Relaxed structures: P4/mmm NbIr(100) on P-3m1 La2O3(01-11)

5 cells of NbIr(100) on 2 of La2O3(01-11), with [001] along [2-1-10]; the film is strained by +1.7% and −2.4% in the plane and +0.2% along its normal. The learned potential PET-MAD placed the film on the substrate, for up to three pairs of terminations. DFT then relaxed up to 6 Å on each side of the interface, with the rest of the substrate held and the rest of the film rigid, and the same atoms of each slab alone.

The interface (25 Ir, 28 La, 25 Nb and 42 O atoms), relaxed in r2SCAN+rVV10:
120
Lattice="3.9241 0 0 0 13.9259 0 0 0 48" pbc="T T F"
O 1.96 5.966 6.936
O 3.922 12.929 6.936
La 3.919 4.836 7.521
La 1.957 11.799 7.521
O 1.967 2.831 7.946
O 0.005 9.794 7.946
La 3.922 1.047 8.081
La 1.96 8.01 8.081
O 0 6.905 8.727
O 1.962 13.868 8.727
O 0.001 4.345 9.795
O 1.963 11.308 9.795
La 1.962 3.181 10.417
La 3.924 10.145 10.417
O 3.923 1.306 10.626
O 1.961 8.269 10.626
La 0.001 6.434 11.008
La 1.963 13.397 11.008
O 1.964 5.313 11.65
O 0.002 12.276 11.65
O 1.962 2.653 12.744
O 0 9.616 12.744
La 0 1.525 13.412
La 1.962 8.488 13.412
O 0 6.634 13.673
O 1.962 13.597 13.673
La 1.962 4.781 13.934
La 0 11.744 13.934
O 0 3.653 14.601
O 1.962 10.616 14.601
O 0 0.994 15.71
O 1.962 7.957 15.71
La 0 6.83 16.378
La 1.962 13.793 16.378
O 1.962 4.976 16.639
O 0 11.939 16.639
La 0 3.122 16.9
La 1.962 10.085 16.9
O 1.962 1.995 17.568
O 0 8.957 17.568
O 0 6.298 18.677
O 1.962 13.261 18.677
La 1.962 5.171 19.344
La 0 12.134 19.344
O 0 3.317 19.605
O 1.962 10.28 19.605
La 1.962 1.463 19.866
La 0 8.426 19.866
O 0 0.336 20.534
O 1.962 7.299 20.534
O 1.992 4.608 21.648
O 3.857 11.661 21.692
La 0.057 3.492 22.387
La 1.89 10.513 22.372
O 2.115 1.665 22.467
O 3.763 8.642 22.598
La 1.965 6.717 22.812
La 3.855 13.807 22.785
O 1.89 12.762 23.639
O 3.911 5.509 23.652
O 1.648 10.068 24.616
O 0.458 2.788 24.725
O 1.686 7.267 25.117
La 3.657 8.753 25.265
La 2.459 1.921 25.574
La 0.892 5.216 25.924
La 1.533 12.039 25.876
O 3.455 13.715 26.191
O 3.492 10.78 26.601
O 2.846 4.016 26.868
Nb 3.35 13.844 28.274
Nb 3.172 2.61 28.612
Nb 3.147 5.353 28.628
Nb 3.217 8.021 28.639
Nb 3.328 10.947 28.572
Ir 1.341 12.367 29.699
Ir 1.281 1.191 29.759
Ir 1.297 9.577 29.837
Ir 1.194 3.989 29.937
Ir 1.234 6.758 29.887
Nb 3.216 2.573 31.343
Nb 3.228 8.197 31.32
Nb 3.24 13.73 31.256
Nb 3.204 5.389 31.4
Nb 3.244 10.981 31.384
Ir 1.258 1.199 32.699
Ir 1.257 6.796 32.745
Ir 1.266 9.578 32.745
Ir 1.268 12.37 32.713
Ir 1.255 3.991 32.764
Nb 3.223 2.607 34.132
Nb 3.223 5.393 34.132
Nb 3.223 8.178 34.132
Nb 3.223 10.963 34.132
Nb 3.223 13.748 34.132
Ir 1.261 1.215 35.561
Ir 1.261 4 35.561
Ir 1.261 6.785 35.561
Ir 1.261 9.57 35.561
Ir 1.261 12.356 35.561
Nb 3.222 2.607 36.999
Nb 3.222 5.393 36.999
Nb 3.222 8.178 36.999
Nb 3.222 10.963 36.999
Nb 3.222 13.748 36.999
Ir 1.259 1.215 38.425
Ir 1.259 4 38.425
Ir 1.259 6.785 38.425
Ir 1.259 9.57 38.425
Ir 1.259 12.355 38.425
Nb 3.218 2.61 39.96
Nb 3.218 5.395 39.96
Nb 3.218 8.18 39.96
Nb 3.218 10.966 39.96
Nb 3.218 13.751 39.96
Ir 1.253 1.215 41.127
Ir 1.253 4 41.127
Ir 1.253 6.785 41.127
Ir 1.253 9.571 41.127
Ir 1.253 12.356 41.127

The strained slab of P4/mmm NbIr(100) alone (25 Ir and 25 Nb atoms), relaxed in r2SCAN+rVV10:
50
Lattice="3.9241 0 0 0 13.9259 0 0 0 25.6" pbc="T T F"
Nb 3.133 2.584 6.578
Nb 3.133 5.369 6.578
Nb 3.133 8.154 6.578
Nb 3.133 10.94 6.578
Nb 3.133 13.725 6.578
Ir 1.171 1.188 7.809
Ir 1.171 3.974 7.809
Ir 1.171 6.759 7.809
Ir 1.171 9.544 7.809
Ir 1.171 12.329 7.809
Nb 3.134 2.58 9.272
Nb 3.134 5.365 9.272
Nb 3.134 8.15 9.272
Nb 3.134 10.936 9.272
Nb 3.134 13.721 9.272
Ir 1.172 1.187 10.695
Ir 1.172 3.972 10.695
Ir 1.172 6.757 10.695
Ir 1.172 9.543 10.695
Ir 1.172 12.328 10.695
Nb 3.134 2.58 12.087
Nb 3.134 5.365 12.087
Nb 3.134 8.15 12.087
Nb 3.134 10.935 12.087
Nb 3.134 13.721 12.087
Ir 1.172 1.187 13.517
Ir 1.172 3.973 13.517
Ir 1.172 6.758 13.517
Ir 1.172 9.543 13.517
Ir 1.172 12.328 13.517
Nb 3.133 2.58 14.954
Nb 3.133 5.365 14.954
Nb 3.133 8.15 14.954
Nb 3.133 10.935 14.954
Nb 3.133 13.721 14.954
Ir 1.171 1.187 16.38
Ir 1.171 3.972 16.38
Ir 1.171 6.757 16.38
Ir 1.171 9.543 16.38
Ir 1.171 12.328 16.38
Nb 3.13 2.582 17.915
Nb 3.13 5.368 17.915
Nb 3.13 8.153 17.915
Nb 3.13 10.938 17.915
Nb 3.13 13.723 17.915
Ir 1.165 1.188 19.082
Ir 1.165 3.973 19.082
Ir 1.165 6.758 19.082
Ir 1.165 9.543 19.082
Ir 1.165 12.328 19.082

The interface (25 Ir, 28 La, 25 Nb and 42 O atoms), relaxed in r2SCAN+rVV10:
120
Lattice="3.9241 0 0 0 13.9259 0 0 0 48" pbc="T T F"
O 1.96 5.966 7.018
O 3.922 12.929 7.018
La 3.919 4.836 7.603
La 1.957 11.799 7.603
O 1.967 2.831 8.028
O 0.005 9.794 8.028
La 3.922 1.047 8.162
La 1.96 8.01 8.162
O 0 6.905 8.808
O 1.962 13.868 8.808
O 0.001 4.345 9.876
O 1.963 11.308 9.876
La 1.962 3.181 10.499
La 3.924 10.145 10.499
O 3.923 1.306 10.708
O 1.961 8.269 10.708
La 0.001 6.434 11.089
La 1.963 13.397 11.089
O 1.964 5.313 11.732
O 0.002 12.276 11.732
O 1.962 2.653 12.826
O 0 9.616 12.826
La 0 1.525 13.493
La 1.962 8.488 13.493
O 0 6.634 13.754
O 1.962 13.597 13.754
La 1.962 4.781 14.016
La 0 11.744 14.016
O 0 3.653 14.683
O 1.962 10.616 14.683
O 0 0.994 15.792
O 1.962 7.957 15.792
La 0 6.83 16.459
La 1.962 13.793 16.459
O 1.962 4.976 16.721
O 0 11.939 16.721
La 0 3.122 16.982
La 1.962 10.085 16.982
O 1.962 1.995 17.649
O 0 8.957 17.649
O 0 6.298 18.758
O 1.962 13.261 18.758
La 1.962 5.171 19.425
La 0 12.134 19.425
O 0 3.317 19.687
O 1.962 10.28 19.687
La 1.962 1.463 19.948
La 0 8.426 19.948
O 0 0.336 20.615
O 1.962 7.299 20.615
O 1.984 4.585 21.702
O 3.888 11.668 21.792
La 0.03 3.469 22.409
La 1.92 10.533 22.486
O 2.043 1.611 22.573
O 3.825 8.677 22.725
La 1.988 6.716 22.883
La 3.897 13.824 22.91
O 0.016 5.552 23.585
O 1.928 12.743 23.773
O 0.231 2.82 24.691
O 1.778 10.051 24.75
O 1.848 7.141 25.241
La 3.777 8.747 25.333
La 2.164 1.863 25.594
La 0.489 5.159 25.858
La 1.691 12.078 26.025
O 3.792 0.065 26.066
O 2.401 3.995 26.473
O 3.666 10.777 26.721
Ir 3.52 0.613 28.189
Ir 3.227 3.594 28.383
Ir 3.407 9.183 28.446
Ir 3.363 6.388 28.501
Ir 3.48 11.795 28.553
Nb 1.377 2.085 29.5
Nb 1.418 7.797 29.53
Nb 1.518 13.294 29.635
Nb 1.362 4.906 29.702
Nb 1.479 10.567 29.862
Ir 3.407 0.781 31.099
Ir 3.413 3.533 31.133
Ir 3.381 6.321 31.203
Ir 3.402 9.093 31.208
Ir 3.42 11.942 31.239
Nb 1.451 2.17 32.539
Nb 1.436 4.931 32.604
Nb 1.436 7.71 32.564
Nb 1.438 13.316 32.595
Nb 1.442 10.512 32.659
Ir 3.402 0.766 34.022
Ir 3.402 3.551 34.022
Ir 3.402 6.336 34.022
Ir 3.402 9.121 34.022
Ir 3.402 11.907 34.022
Nb 1.44 2.158 35.451
Nb 1.44 4.944 35.451
Nb 1.44 7.729 35.451
Nb 1.44 10.514 35.451
Nb 1.44 13.299 35.451
Ir 3.4 0.764 36.874
Ir 3.4 3.55 36.874
Ir 3.4 6.335 36.874
Ir 3.4 9.12 36.874
Ir 3.4 11.905 36.874
Nb 1.439 2.156 38.288
Nb 1.439 4.942 38.288
Nb 1.439 7.727 38.288
Nb 1.439 10.512 38.288
Nb 1.439 13.297 38.288
Ir 3.399 0.763 39.816
Ir 3.399 3.548 39.816
Ir 3.399 6.333 39.816
Ir 3.399 9.119 39.816
Ir 3.399 11.904 39.816
Nb 1.44 2.16 41.019
Nb 1.44 4.945 41.019
Nb 1.44 7.73 41.019
Nb 1.44 10.516 41.019
Nb 1.44 13.301 41.019

The strained slab of P4/mmm NbIr(100) alone (25 Ir and 25 Nb atoms), relaxed in r2SCAN+rVV10:
50
Lattice="3.9241 0 0 0 13.9259 0 0 0 25.6" pbc="T T F"
Ir 3.375 0.824 6.546
Ir 3.375 3.61 6.546
Ir 3.375 6.395 6.546
Ir 3.375 9.18 6.546
Ir 3.375 11.965 6.546
Nb 1.413 2.218 7.687
Nb 1.413 5.004 7.687
Nb 1.413 7.789 7.687
Nb 1.413 10.574 7.687
Nb 1.413 13.359 7.687
Ir 3.375 0.825 9.247
Ir 3.375 3.61 9.247
Ir 3.375 6.395 9.247
Ir 3.375 9.18 9.247
Ir 3.375 11.965 9.247
Nb 1.414 2.217 10.652
Nb 1.414 5.002 10.652
Nb 1.414 7.787 10.652
Nb 1.414 10.572 10.652
Nb 1.414 13.357 10.652
Ir 3.376 0.824 12.084
Ir 3.376 3.609 12.084
Ir 3.376 6.394 12.084
Ir 3.376 9.179 12.084
Ir 3.376 11.964 12.084
Nb 1.414 2.216 13.513
Nb 1.414 5.001 13.513
Nb 1.414 7.787 13.513
Nb 1.414 10.572 13.513
Nb 1.414 13.357 13.513
Ir 3.374 0.822 14.935
Ir 3.374 3.607 14.935
Ir 3.374 6.392 14.935
Ir 3.374 9.178 14.935
Ir 3.374 11.963 14.935
Nb 1.413 2.214 16.35
Nb 1.413 4.999 16.35
Nb 1.413 7.784 16.35
Nb 1.413 10.57 16.35
Nb 1.413 13.355 16.35
Ir 3.373 0.821 17.878
Ir 3.373 3.606 17.878
Ir 3.373 6.391 17.878
Ir 3.373 9.176 17.878
Ir 3.373 11.961 17.878
Nb 1.414 2.218 19.081
Nb 1.414 5.003 19.081
Nb 1.414 7.788 19.081
Nb 1.414 10.573 19.081
Nb 1.414 13.358 19.081
